Relaxed structures from a DFT study of SiPh(OMe)3 adsorbed on amorphous SiO2 with 4.1 Si-CH3 per nm²

They can include metastable forms and reference structures, such as a clean host or a free molecule. Learned potentials proposed many of the starting structures, and made any amorphous part.

A slab (C15H38O57Si30), relaxed in r2SCAN+rVV10 with the first 34 atoms held:
140
Lattice="12.0481 0 0 -0.1842 12.0409 0 0 0 35" pbc="T T F"
H 6.495 8.504 5
H 1.397 2.37 5.221
H 5.891 4.253 5.189
H 11.44 11.547 5.236
O 0.269 11.591 5.618
O 0.771 2.226 5.933
O 8.161 3.645 6.092
H 10.633 4.226 6.212
Si 6.606 3.958 6.436
Si 6.571 8.685 6.449
Si 0.771 0.764 6.654
O 7.192 10.182 6.744
H 2.94 4.14 6.884
Si 9.444 3.98 7.027
O 5.941 2.668 7.147
O 7.549 7.546 7.092
O 5.076 8.57 7.086
O 2.237 0.405 7.21
O 6.488 5.182 7.481
O 9.145 0.083 7.704
O 11.695 0.874 7.784
O 9.067 5.368 7.81
O 3.884 10.753 7.875
O 9.703 2.679 7.951
Si 7.654 6.183 7.968
Si 7.948 10.878 8
Si 3.326 0.06 8.346
Si 10.2 1.178 8.301
Si 4.285 9.267 8.312
O 8.806 9.659 8.647
O 2.967 8.441 8.835
O 6.863 11.426 9.101
O 5.329 9.28 9.562
O 2.308 11.819 9.685
Si 2.994 4.303 8.333
O 2.989 5.896 8.488
O 4.469 1.164 8.658
Si 5.355 2.518 8.666
O 4.361 3.741 8.989
O 1.77 3.619 9.151
O 7.333 6.45 9.531
Si 2.843 7.033 9.595
O 6.506 2.625 9.819
O 10.329 1.081 9.9
Si 9.221 9.484 10.205
O 1.409 6.833 10.328
O 10.7 10.045 10.445
O 11.698 3.27 10.562
O 4.138 7.033 10.591
Si 1.266 3.339 10.668
O 9.04 7.973 10.717
Si 7.104 11.455 10.712
O 9.014 3.142 10.812
Si 10.434 2.332 10.928
Si 4.978 8.403 10.917
Si 7.57 2.408 11.027
Si 7.702 7.087 10.97
Si 2.021 0.323 11.128
O 7.92 0.841 11.062
O 8.201 10.355 11.094
O 1.966 1.958 11.2
O 0.337 11.856 11.354
O 6.417 7.958 11.514
O 1.639 4.606 11.644
O 5.885 11.219 11.746
Si 1.165 6.165 11.793
O 3.971 9.259 11.849
Si 11.454 10.613 11.755
O 8.052 6.005 12.096
O 0.331 9.365 12.203
O 2.797 11.676 12.245
O 10.739 1.776 12.4
H 4.164 3.279 12.36
O 11.725 6.215 12.444
O 7.058 2.73 12.536
O 1.96 7.211 12.778
Si 3.387 10.321 12.933
O 10.415 11.202 12.87
H 4.233 5.636 13.096
H 10.407 4.323 13.15
H 8.915 3.476 13.275
Si 1.173 8.553 13.32
C 3.949 3.527 13.392
Si 6.003 11.193 13.41
Si 10.323 0.665 13.506
Si 8.591 5.862 13.64
C 9.493 4.255 13.739
H 7.111 9.071 13.713
H 8.32 10.344 13.717
O 8.761 0.978 13.842
C 3.992 4.853 13.807
O 6.219 0.675 13.923
Si 7.352 1.819 13.898
O 2.278 9.583 13.86
O 4.569 10.669 13.949
H 3.599 1.493 13.964
Si 11.339 6.654 14.007
O 9.753 6.982 13.993
C 7.318 10.088 14.05
C 3.628 2.524 14.297
O 0.092 8.037 14.4
H 6.389 5.41 14.633
H 6.769 7.129 14.664
H 0.352 0.708 14.831
H 9.759 3.957 14.751
H -0.002 4.398 14.808
C 7.188 6.129 14.803
C 11.334 0.851 15.024
C 3.715 5.175 15.132
H 7.289 10.099 15.143
C 11.948 5.399 15.228
H 11.2 1.848 15.452
C 7.143 2.75 15.466
H 6.157 3.22 15.479
H 3.742 6.211 15.453
C 3.368 2.824 15.64
H 0.888 5.711 15.57
H 7.893 3.502 15.686
H 11.034 0.119 15.778
H 7.512 6.046 15.842
C 3.415 4.167 16.041
O 2.486 0.207 16.089
H 11.298 5.342 16.104
H 7.151 2.004 16.265
H 1.23 10.512 16.274
H 2.973 10.35 16.56
C 2.102 10.987 16.723
Si 3.13 1.474 16.878
H 0.824 3.147 17.076
H 3.211 4.426 17.077
O 4.522 0.979 17.574
H 1.934 11.102 17.799
H 0.176 1.698 17.876
C 0.901 2.512 17.965
O 2.213 1.998 18.131
H 5.479 2.744 18.131
C 5.212 1.762 18.535
H 6.128 1.236 18.804
H 0.654 3.11 18.843
H 4.605 1.904 19.433

A slab (C15H38O57Si30), relaxed in r2SCAN+rVV10 with the first 34 atoms held:
140
Lattice="12.0481 0 0 -0.1842 12.0409 0 0 0 35" pbc="T T F"
H 6.495 8.504 5
H 1.397 2.37 5.221
H 5.891 4.253 5.189
H 11.44 11.547 5.236
O 0.269 11.591 5.618
O 0.771 2.226 5.933
O 8.161 3.645 6.092
H 10.633 4.226 6.212
Si 6.606 3.958 6.436
Si 6.571 8.685 6.449
Si 0.771 0.764 6.654
O 7.192 10.182 6.744
H 2.94 4.14 6.884
Si 9.444 3.98 7.027
O 5.941 2.668 7.147
O 7.549 7.546 7.092
O 5.076 8.57 7.086
O 2.237 0.405 7.21
O 6.488 5.182 7.481
O 9.145 0.083 7.704
O 11.695 0.874 7.784
O 9.067 5.368 7.81
O 3.884 10.753 7.875
O 9.703 2.679 7.951
Si 7.654 6.183 7.968
Si 7.948 10.878 8
Si 3.326 0.06 8.346
Si 10.2 1.178 8.301
Si 4.285 9.267 8.312
O 8.806 9.659 8.647
O 2.967 8.441 8.835
O 6.863 11.426 9.101
O 5.329 9.28 9.562
O 2.308 11.819 9.685
Si 2.999 4.309 8.335
O 3.006 5.902 8.486
O 4.47 1.163 8.659
Si 5.357 2.516 8.668
O 4.365 3.742 8.99
O 1.774 3.639 9.161
O 7.323 6.449 9.532
Si 2.849 7.034 9.597
O 6.503 2.62 9.829
O 10.332 1.076 9.898
Si 9.218 9.469 10.204
O 1.42 6.825 10.332
O 10.702 10.017 10.438
O 11.699 3.27 10.561
O 4.14 7.042 10.596
Si 1.267 3.351 10.676
O 9.026 7.96 10.723
Si 7.109 11.452 10.709
O 9.021 3.14 10.796
Si 10.44 2.328 10.922
Si 4.973 8.415 10.922
Si 7.584 2.401 11.023
Si 7.681 7.083 10.976
Si 2.009 0.33 11.12
O 7.935 0.834 11.057
O 8.203 10.349 11.09
O 1.962 1.963 11.196
O 0.319 11.872 11.322
O 6.411 7.975 11.519
O 1.625 4.607 11.667
Si 11.47 10.604 11.73
O 5.886 11.231 11.744
Si 1.166 6.173 11.803
H 4.895 4.608 11.911
O 3.967 9.274 11.854
O 7.984 5.99 12.108
O 0.397 9.391 12.158
O 2.772 11.687 12.252
O 10.736 1.764 12.394
O 11.716 6.233 12.424
O 7.1 2.713 12.544
H 4.209 2.349 12.679
O 1.948 7.222 12.793
C 4.468 4.472 12.899
Si 3.373 10.331 12.935
O 10.432 11.177 12.856
H 10.441 4.335 13.093
H 8.947 3.484 13.215
C 4.073 3.208 13.324
Si 1.172 8.57 13.323
H 4.643 6.541 13.409
Si 5.998 11.203 13.405
Si 10.344 0.638 13.492
Si 8.595 5.848 13.627
H 8.272 10.22 13.558
C 9.53 4.256 13.685
C 4.318 5.562 13.742
O 6.234 0.682 13.934
O 8.786 0.937 13.854
Si 7.391 1.802 13.902
O 9.717 7.022 13.913
H 6.994 9.06 13.926
O 2.272 9.603 13.88
O 4.553 10.711 13.944
Si 11.301 6.696 13.973
C 7.312 10.097 14.053
O 0.018 8.102 14.344
C 3.513 3.04 14.584
H 0.404 0.698 14.724
H 9.802 3.941 14.689
H 0.035 4.488 14.81
H 6.831 7.044 14.845
H 3.213 2.051 14.913
H 6.535 5.319 14.899
C 7.317 6.072 14.928
C 11.398 0.82 14.987
C 3.78 5.415 15.027
H 7.444 10.285 15.12
C 11.862 5.466 15.236
H 11.275 1.804 15.443
C 3.372 4.136 15.43
C 7.206 2.724 15.48
H 6.208 3.167 15.517
H 11.152 0.062 15.733
H 7.941 3.497 15.679
H 0.722 5.86 15.694
O 4.819 7.928 15.796
H 7.807 6.029 15.906
H 11.121 5.335 16.028
Si 3.698 6.818 16.222
O 2.197 7.443 16.24
H 7.262 1.979 16.278
H 5.009 9.913 16.302
H 2.954 3.994 16.423
C 5.29 8.931 16.686
H 6.38 8.869 16.745
H 2.309 9.47 16.673
H 0.73 8.696 16.893
C 1.804 8.564 17.021
H 5.442 4.846 17.541
H 4.881 8.807 17.694
O 3.975 6.31 17.758
H 6.039 6.45 18.015
C 5.217 5.737 18.137
H 2.027 8.401 18.079
H 5.153 5.451 19.187

A slab (C15H38O57Si30), relaxed in r2SCAN+rVV10 with the first 34 atoms held:
140
Lattice="12.0481 0 0 -0.1842 12.0409 0 0 0 35" pbc="T T F"
H 6.495 8.504 5
H 1.397 2.37 5.221
H 5.891 4.253 5.189
H 11.44 11.547 5.236
O 0.269 11.591 5.618
O 0.771 2.226 5.933
O 8.161 3.645 6.092
H 10.633 4.226 6.212
Si 6.606 3.958 6.436
Si 6.571 8.685 6.449
Si 0.771 0.764 6.654
O 7.192 10.182 6.744
H 2.94 4.14 6.884
Si 9.444 3.98 7.027
O 5.941 2.668 7.147
O 7.549 7.546 7.092
O 5.076 8.57 7.086
O 2.237 0.405 7.21
O 6.488 5.182 7.481
O 9.145 0.083 7.704
O 11.695 0.874 7.784
O 9.067 5.368 7.81
O 3.884 10.753 7.875
O 9.703 2.679 7.951
Si 7.654 6.183 7.968
Si 7.948 10.878 8
Si 3.326 0.06 8.346
Si 10.2 1.178 8.301
Si 4.285 9.267 8.312
O 8.806 9.659 8.647
O 2.967 8.441 8.835
O 6.863 11.426 9.101
O 5.329 9.28 9.562
O 2.308 11.819 9.685
Si 2.999 4.309 8.335
O 3.006 5.902 8.486
O 4.47 1.163 8.659
Si 5.357 2.517 8.667
O 4.365 3.742 8.99
O 1.774 3.638 9.16
O 7.323 6.45 9.531
Si 2.849 7.034 9.598
O 6.503 2.621 9.829
O 10.331 1.076 9.898
Si 9.218 9.469 10.204
O 1.42 6.826 10.332
O 10.702 10.018 10.438
O 11.699 3.27 10.561
O 4.14 7.042 10.597
Si 1.267 3.351 10.675
O 9.026 7.96 10.724
Si 7.109 11.453 10.709
O 9.02 3.14 10.797
Si 10.44 2.328 10.923
Si 4.973 8.414 10.922
Si 7.582 2.401 11.024
Si 7.681 7.083 10.976
Si 2.01 0.33 11.12
O 7.933 0.835 11.058
O 8.204 10.35 11.09
O 1.963 1.964 11.196
O 0.319 11.873 11.322
O 6.412 7.975 11.52
O 1.625 4.607 11.666
Si 11.47 10.605 11.73
O 5.886 11.23 11.744
Si 1.165 6.173 11.804
O 3.967 9.274 11.854
H 4.855 4.56 11.95
O 7.986 5.989 12.107
O 0.397 9.391 12.158
O 2.772 11.687 12.252
O 10.736 1.764 12.394
O 11.716 6.232 12.424
O 7.097 2.714 12.544
H 4.173 2.312 12.754
O 1.948 7.221 12.793
C 4.436 4.438 12.944
Si 3.374 10.331 12.935
O 10.432 11.178 12.856
H 10.441 4.335 13.094
H 8.947 3.482 13.218
Si 1.172 8.57 13.323
C 4.044 3.18 13.389
H 4.618 6.514 13.425
Si 5.999 11.203 13.405
Si 10.343 0.638 13.492
Si 8.595 5.847 13.627
H 8.272 10.219 13.555
C 9.53 4.256 13.686
C 4.295 5.539 13.774
O 6.233 0.681 13.935
O 8.784 0.938 13.852
Si 7.389 1.803 13.902
O 9.717 7.021 13.915
H 6.994 9.061 13.933
O 2.272 9.603 13.879
O 4.554 10.71 13.944
Si 11.302 6.696 13.974
C 7.313 10.098 14.054
O 0.018 8.102 14.343
H 0.402 0.697 14.726
C 3.496 3.029 14.656
H 9.803 3.943 14.691
H 0.038 4.488 14.811
H 6.823 7.042 14.835
H 6.531 5.316 14.89
C 7.312 6.071 14.922
C 11.396 0.82 14.988
H 3.198 2.045 15.002
C 3.768 5.409 15.066
H 7.45 10.291 15.12
C 11.865 5.467 15.237
H 11.273 1.805 15.443
C 7.207 2.724 15.481
H 6.208 3.165 15.522
C 3.363 4.136 15.489
H 11.148 0.063 15.734
H 7.941 3.497 15.678
H 0.724 5.862 15.694
O 4.819 7.928 15.805
H 7.795 6.032 15.903
H 11.124 5.335 16.029
Si 3.694 6.826 16.244
H 7.267 1.978 16.279
O 2.195 7.456 16.256
H 5.024 9.915 16.298
H 2.954 4.008 16.487
C 5.3 8.934 16.686
H 6.389 8.864 16.741
H 2.328 9.487 16.667
H 0.738 8.734 16.882
C 1.809 8.591 17.02
H 5.438 4.867 17.575
H 4.894 8.819 17.697
O 3.973 6.334 17.785
H 6.037 6.473 18.041
H 2.021 8.438 18.082
C 5.214 5.761 18.167
H 5.149 5.481 19.218

A slab (C15H38O57Si30), relaxed in r2SCAN+rVV10 with the first 34 atoms held:
140
Lattice="12.0481 0 0 -0.1842 12.0409 0 0 0 35" pbc="T T F"
H 6.495 8.504 5
H 1.397 2.37 5.221
H 5.891 4.253 5.189
H 11.44 11.547 5.236
O 0.269 11.591 5.618
O 0.771 2.226 5.933
O 8.161 3.645 6.092
H 10.633 4.226 6.212
Si 6.606 3.958 6.436
Si 6.571 8.685 6.449
Si 0.771 0.764 6.654
O 7.192 10.182 6.744
H 2.94 4.14 6.884
Si 9.444 3.98 7.027
O 5.941 2.668 7.147
O 7.549 7.546 7.092
O 5.076 8.57 7.086
O 2.237 0.405 7.21
O 6.488 5.182 7.481
O 9.145 0.083 7.704
O 11.695 0.874 7.784
O 9.067 5.368 7.81
O 3.884 10.753 7.875
O 9.703 2.679 7.951
Si 7.654 6.183 7.968
Si 7.948 10.878 8
Si 3.326 0.06 8.346
Si 10.2 1.178 8.301
Si 4.285 9.267 8.312
O 8.806 9.659 8.647
O 2.967 8.441 8.835
O 6.863 11.426 9.101
O 5.329 9.28 9.562
O 2.308 11.819 9.685
Si 2.994 4.305 8.333
O 2.988 5.898 8.49
O 4.47 1.165 8.661
Si 5.358 2.521 8.67
O 4.36 3.743 8.987
O 1.77 3.624 9.156
O 7.323 6.458 9.524
Si 2.843 7.034 9.599
O 6.5 2.641 9.834
O 10.337 1.086 9.899
Si 9.223 9.484 10.204
O 1.412 6.823 10.337
O 10.711 10.027 10.429
O 11.701 3.274 10.576
O 4.136 7.038 10.595
Si 1.269 3.34 10.671
O 9.038 7.974 10.714
Si 7.111 11.464 10.712
O 9.019 3.148 10.825
Si 10.437 2.331 10.933
Si 4.983 8.402 10.919
O 7.937 0.851 11.024
Si 7.574 2.412 11.036
Si 7.701 7.086 10.961
Si 2.023 0.324 11.126
O 8.207 10.361 11.094
O 1.971 1.96 11.207
O 0.339 11.853 11.336
O 6.422 7.96 11.514
O 1.652 4.597 11.66
Si 11.481 10.589 11.73
Si 1.169 6.157 11.805
O 5.899 11.261 11.766
O 3.991 9.268 11.86
O 8.056 5.984 12.062
O 0.383 9.351 12.158
O 2.79 11.677 12.25
O 10.746 1.755 12.398
H 4.335 4.006 12.541
O 11.731 6.198 12.459
O 7.076 2.697 12.56
O 1.97 7.197 12.788
Si 3.388 10.324 12.935
O 10.454 11.154 12.861
H 4.317 2.29 13.018
H 10.403 4.321 13.191
C 4.061 3.303 13.331
H 8.899 3.486 13.277
Si 1.183 8.546 13.312
Si 6 11.22 13.429
Si 10.327 0.615 13.475
H 2.982 3.361 13.494
Si 8.571 5.867 13.618
O 8.745 0.85 13.738
H 7.036 9.07 13.732
H 8.293 10.296 13.705
C 9.471 4.263 13.754
Si 7.405 1.785 13.916
O 2.283 9.579 13.867
O 6.211 0.694 13.986
Si 11.312 6.665 14.008
O 9.726 7.001 13.957
O 4.556 10.701 13.958
C 7.29 10.08 14.059
O 0.075 8.052 14.374
O 4.795 3.623 14.517
H 6.314 5.46 14.47
H 3.898 6.762 14.546
H 6.748 7.17 14.577
C 7.121 6.153 14.717
H 0.324 0.744 14.818
H 9.699 3.979 14.778
H 11.957 4.427 14.901
C 11.301 0.833 15.013
H 7.285 10.097 15.152
C 11.856 5.441 15.285
H 4.135 1.112 15.408
H 11.129 1.815 15.459
C 7.497 2.651 15.535
H 7.293 3.715 15.503
C 3.568 6.623 15.578
H 0.784 5.737 15.67
H 11.042 0.075 15.755
O 3.042 5.31 15.768
H 7.363 6.029 15.774
H 2.772 7.338 15.789
Si 4.002 3.993 15.892
H 8.477 2.486 15.985
C 3.311 1.277 16.097
H 11.155 5.416 16.123
H 6.744 2.209 16.19
H 4.408 6.813 16.252
H 2.74 11.219 16.319
C 2.946 2.584 16.454
C 2.634 0.18 16.617
O 5.214 4.31 16.945
C 1.873 2.757 17.338
C 1.586 0.373 17.511
H 1.564 3.76 17.615
C 1.202 1.661 17.866
H 0.875 11.559 17.92
C 4.939 4.607 18.305
H 4.23 5.437 18.4
H 0.375 1.81 18.552
H 4.527 3.735 18.822
H 5.876 4.891 18.785
